Relaxed surfaces of TiCo3O8 (P21/c)

Miller indices refer to the conventional cell with roughly a = 9.6 Å, b = 4.4 Å, c = 5.2 Å, beta = 97.0°. A slab's termination, or an adsorbate's site, needn't be the most stable one. Unless it was free, the lattice is the bulk crystal's, which may come from another functional.

A (111) slab (24 Co, 64 O and 8 Ti atoms, net moment 32 μB), relaxed in r2SCAN:
96
Lattice="6.7514 0 0 1.8855 10.4446 0 0 0 26.4193" pbc="T T F"
O 7.049 6.353 7.2
O 1.419 3.798 7.405
O 5.619 9.246 7.36
O 2.677 1.318 7.454
Ti 6.391 7.72 8.161
O 8.109 8.7 8.233
O 2.517 5.885 8.429
O 4.609 6.924 8.372
O 5.002 0.801 8.452
O 0.348 1.795 8.537
O 3.754 3.367 8.509
O 5.836 4.352 8.456
Co 7.575 5.095 8.474
O 3.46 9.7 8.536
Co 3.281 0.03 8.587
Co 2.046 2.574 8.588
Co 6.678 0.016 8.696
Co 5.419 2.581 8.694
Co 4.165 5.137 8.725
Ti 2.943 7.796 8.754
O 7.009 6.506 9.622
O 2.696 1.29 9.799
O 1.398 3.877 9.755
O 5.783 9.174 9.79
O 6.599 0.004 10.547
O 5.386 2.541 10.542
O 4.217 5.124 10.457
O 2.87 7.857 10.51
Ti 6.917 6.545 11.478
Co 2.621 1.284 11.648
O 0.93 2.049 11.604
O 3.091 3.073 11.632
Co 1.377 3.826 11.578
O 6.436 4.62 11.629
O 5.226 7.378 11.567
Co 5.751 9.191 11.603
O 4.039 9.937 11.642
O 4.312 0.518 11.717
Co 5.992 1.287 11.745
Co 4.781 3.815 11.674
O 1.869 5.642 11.671
O 7.447 8.417 11.683
Co 2.348 9.212 11.757
Ti 3.548 6.511 11.934
O 6.642 0.025 12.925
O 5.384 2.579 12.921
O 4.23 5.14 12.898
O 2.933 7.909 12.986
O 1.397 3.805 13.434
O 2.554 1.244 13.494
O 6.851 6.574 13.521
O 5.698 9.135 13.498
Ti 7.534 5.204 14.485
O 4.884 0.751 14.702
Co 1.982 2.502 14.662
O 3.635 3.297 14.736
O 2.462 6.073 14.749
Co 6.301 7.899 14.745
Co 5.09 10.427 14.674
O 7.043 1.777 14.778
Co 5.331 2.523 14.816
O 4.645 7.094 14.791
Co 2.953 7.888 14.842
O 7.991 8.641 14.787
O 3.401 9.665 14.815
Co 8.46 10.43 14.771
O 5.856 4.336 14.852
Ti 4.165 5.169 14.941
O 2.597 1.266 15.872
O 1.461 3.857 15.909
O 5.696 9.173 15.877
O 6.865 6.59 15.963
O 5.299 2.54 16.629
O 8.386 10.424 16.62
O 2.932 7.837 16.664
O 4.073 5.208 16.798
Co 2.519 1.253 17.723
Ti 1.387 3.919 17.665
Co 6.917 6.577 17.695
Co 5.663 9.133 17.725
Co 5.916 1.24 17.832
Co 2.284 9.14 17.831
O 0.87 2.014 17.883
Co 3.506 6.619 17.946
O 7.328 8.347 17.911
O 3.982 9.919 17.882
O 4.194 0.469 17.968
O 6.473 4.79 18.047
O 1.814 5.829 17.99
O 5.246 7.362 17.964
O 2.972 3.014 18.186
Ti 4.691 3.994 18.258
O 2.911 7.916 19.014
O 8.405 10.396 18.965
O 5.463 2.468 19.059
O 4.033 5.361 19.219

A (101) slab (18 Co, 48 O and 6 Ti atoms, net moment 26 μB), relaxed in r2SCAN:
72
Lattice="4.3583 0 0 0 11.5224 0 0 0 27.3126" pbc="T T F"
O 0.497 4.114 7.214
O 0.776 7.278 7.296
O 0.606 1.373 7.382
O 0.6 10.093 7.362
Ti 0.212 5.753 8.143
Co 0.01 2.799 8.28
Co 0.071 8.636 8.305
Co 0.002 11.467 8.296
O 3.416 7.16 8.885
O 3.332 1.391 8.966
O 3.397 4.198 9.041
O 3.368 10.037 8.956
O 1.375 5.603 9.509
O 1.245 8.672 9.575
O 1.317 11.503 9.63
O 1.315 2.794 9.664
Co 2.213 1.381 10.444
Co 2.237 4.167 10.444
Co 2.174 10.092 10.368
Ti 2.339 7.064 10.475
O 3.125 2.782 11.233
O 3.065 8.624 11.16
O 3.134 11.474 11.172
O 3.164 5.593 11.259
O 0.871 7.034 11.718
O 0.968 10.072 11.734
O 0.935 1.386 11.77
O 0.95 4.217 11.796
Co 0.056 11.489 12.511
Co 0.052 2.796 12.58
Co 0.059 5.605 12.644
Ti 0.051 8.516 12.597
O 3.516 1.366 13.357
O 3.542 4.2 13.416
O 3.476 7.042 13.422
O 3.563 10.059 13.37
O 1.363 2.81 13.897
O 1.384 8.472 13.942
O 1.297 11.49 13.89
O 1.337 5.644 13.955
Co 2.238 1.404 14.669
Co 2.231 4.213 14.732
Ti 2.23 10.016 14.715
Co 2.235 7.043 14.802
O 3.129 2.792 15.517
O 3.114 5.623 15.543
O 3.147 8.46 15.579
O 3.051 11.498 15.595
O 0.985 1.416 16.053
O 0.946 4.228 16.08
O 0.955 7.058 16.14
O 0.886 9.908 16.152
Ti 0.16 11.468 16.838
Co 0.058 2.842 16.868
Co 0.034 5.628 16.869
Co 4.353 8.44 16.944
O 3.494 4.215 17.648
O 3.496 7.029 17.683
O 3.424 9.86 17.738
O 3.555 1.406 17.804
O 1.218 2.811 18.272
O 1.153 5.619 18.346
O 1.189 8.495 18.357
O 1.237 11.372 18.428
Co 2.19 4.21 19.033
Co 2.181 7.065 19.017
Co 2.25 9.896 19.008
Ti 2.391 1.257 19.17
O 2.785 5.636 19.93
O 2.779 8.439 19.95
O 2.955 11.254 20.017
O 2.676 2.896 20.098

A (010) slab (18 Co, 48 O and 6 Ti atoms, net moment 26 μB), relaxed in r2SCAN:
72
Lattice="5.1561 0 0 -1.2151 9.6007 0 0 0 27.3154" pbc="T T F"
O 1.643 7.864 7.183
O 1.207 0.962 7.272
O -0.286 3.324 7.332
O 3.207 5.583 7.314
Ti 1.218 9.484 8.119
Co -0.602 4.794 8.242
Co 2.894 7.114 8.155
Co 0.975 2.432 8.319
O 3.003 8.908 8.79
O 2.612 1.806 8.92
O -0.595 6.546 8.888
O 1.016 4.158 8.96
O -0.066 1.787 9.538
O 3.487 4.131 9.641
O 1.881 6.445 9.629
O 0.361 8.817 9.554
Co 3.552 2.467 10.35
Co 1.942 4.779 10.431
Co 0.354 7.094 10.394
Ti 3.831 9.478 10.423
O 3.552 0.728 11.092
O 1.996 3.095 11.169
O 0.355 5.437 11.153
O 3.917 7.764 11.166
O 1.352 7.793 11.747
O 0.974 0.746 11.762
O 4.578 3.113 11.761
O 2.937 5.427 11.825
Ti 2.51 0.027 12.602
Co 0.971 2.468 12.555
Co 4.503 4.779 12.572
Co 2.865 7.091 12.572
O 0.915 4.121 13.329
O 2.894 8.812 13.305
O 2.505 1.765 13.403
O -0.73 6.455 13.36
O -0.073 1.765 13.913
O 3.493 4.121 13.986
O 1.848 6.455 13.955
O 0.316 8.812 14.011
Ti 5.088 0.027 14.713
Co 1.925 4.779 14.743
Co 0.287 7.091 14.744
Co 3.549 2.468 14.761
O 0.359 5.427 15.49
O 3.552 0.746 15.553
O 2 3.113 15.554
O 3.93 7.793 15.569
O 4.574 3.095 16.147
O 1.339 7.764 16.149
O 0.974 0.728 16.223
O 2.933 5.437 16.162
Co 4.52 4.779 16.885
Co 2.932 7.094 16.921
Ti 1.253 9.478 16.893
Co 0.974 2.467 16.966
O 0.909 4.131 17.674
O -0.697 6.445 17.686
O 2.512 1.787 17.777
O 2.939 8.817 17.761
O 0.034 1.806 18.395
O 3.594 4.158 18.355
O 1.983 6.546 18.428
O 0.425 8.908 18.525
Co 3.553 2.432 18.996
Co 1.976 4.794 19.073
Co 0.316 7.114 19.161
Ti 3.796 9.484 19.197
O 3.785 0.962 20.043
O 2.292 3.324 19.984
O 0.629 5.583 20.002
O -0.935 7.864 20.133

A (011) slab (24 Co, 64 O and 8 Ti atoms, net moment 30 μB), relaxed in r2SCAN with the first 38 atoms held:
96
Lattice="6.7514 0 0 -0.928 9.6327 0 0 0 28.6204" pbc="T T F"
O 1.88 8.266 11.778
O -0.315 7.262 11.976
O 3.902 1.18 12.193
Co 1.382 6.526 12.245
Co 4.777 6.527 12.224
O -0.139 2.54 12.386
O 3.091 5.841 12.532
O 0.937 4.834 12.768
O 4.26 8.171 12.952
Co 2.629 4.139 13.089
Co 6.005 4.139 13.089
O 0.999 0.107 13.227
O 4.322 3.443 13.41
O 2.168 2.437 13.646
O 5.398 5.738 13.792
Co 3.876 1.752 13.933
Co 0.482 1.75 13.954
O 1.357 7.098 13.985
O 5.574 1.016 14.202
O 3.379 0.011 14.4
O -0.094 3.343 14.635
Ti 0.758 8.82 14.748
Ti 4.134 8.82 14.748
O 2.539 4.664 14.86
O 5.818 7.995 15.095
O 3.622 6.991 15.294
O 1.088 0.909 15.511
Co 1.963 6.256 15.541
Co 5.32 6.255 15.563
O 3.798 2.268 15.704
O 0.277 5.57 15.85
O 4.875 4.563 16.086
O 1.446 7.9 16.269
Co -0.184 3.868 16.407
Co 3.191 3.868 16.407
O 4.008 9.468 16.544
O 1.508 3.172 16.727
O 6.106 2.166 16.963
O 2.337 0.037 7.309
O 0.327 7.253 7.337
O 4.673 8.497 7.965
Ti 2.852 9.13 8.218
Ti -0.308 9.355 8.15
O 1.438 5.059 8.272
O 2.561 7.343 8.532
O 0.128 1.25 8.84
Co 0.828 6.652 8.806
O 5.873 5.938 9.032
Co 4.241 6.771 9.006
O 2.671 2.793 9.11
O 3.796 5.043 9.341
O 0.315 8.401 9.555
O 3.817 0.343 9.793
Co 2.061 4.375 9.778
Co 5.454 4.367 9.85
O 0.368 3.643 10.052
O 4.997 2.667 10.221
O 1.438 6.005 10.461
Co -0.038 1.944 10.591
Co 3.26 2.035 10.588
O 4.23 7.359 10.646
O 1.642 1.243 10.915
O 6.174 0.218 11.066
O 2.734 3.61 11.315
Ti 0.167 9.075 11.48
O 5.36 4.944 11.59
Ti 3.53 9.181 11.56
O 2.606 5.463 17.09
Co 4.42 1.45 17.224
Co 1.054 1.492 17.247
O 5.275 6.838 17.324
O 2.755 0.741 17.537
O -0.35 9.399 17.797
O 3.825 3.059 17.917
O -0.269 4.453 18.158
Ti 4.808 8.431 18.22
Ti 1.32 8.708 18.405
O 2.993 7.773 18.569
Co 2.499 6.027 18.735
O 0.861 6.775 18.704
O 4.942 0.62 18.84
Co 5.923 6.01 18.905
O 0.977 2.086 18.953
O 4.176 5.385 19.279
O 2.084 4.427 19.501
Co 0.397 3.698 19.679
Co 3.754 3.657 19.656
O 5.468 7.633 19.677
O 5.43 3.075 20.126
O 1.181 9.448 20.082
Co 5.066 1.363 20.386
O -0.217 5.243 20.393
Co 1.5 1.37 20.637
O 3.359 2.095 20.579
O 6.505 0.752 21.028
O 1.023 2.903 21.246
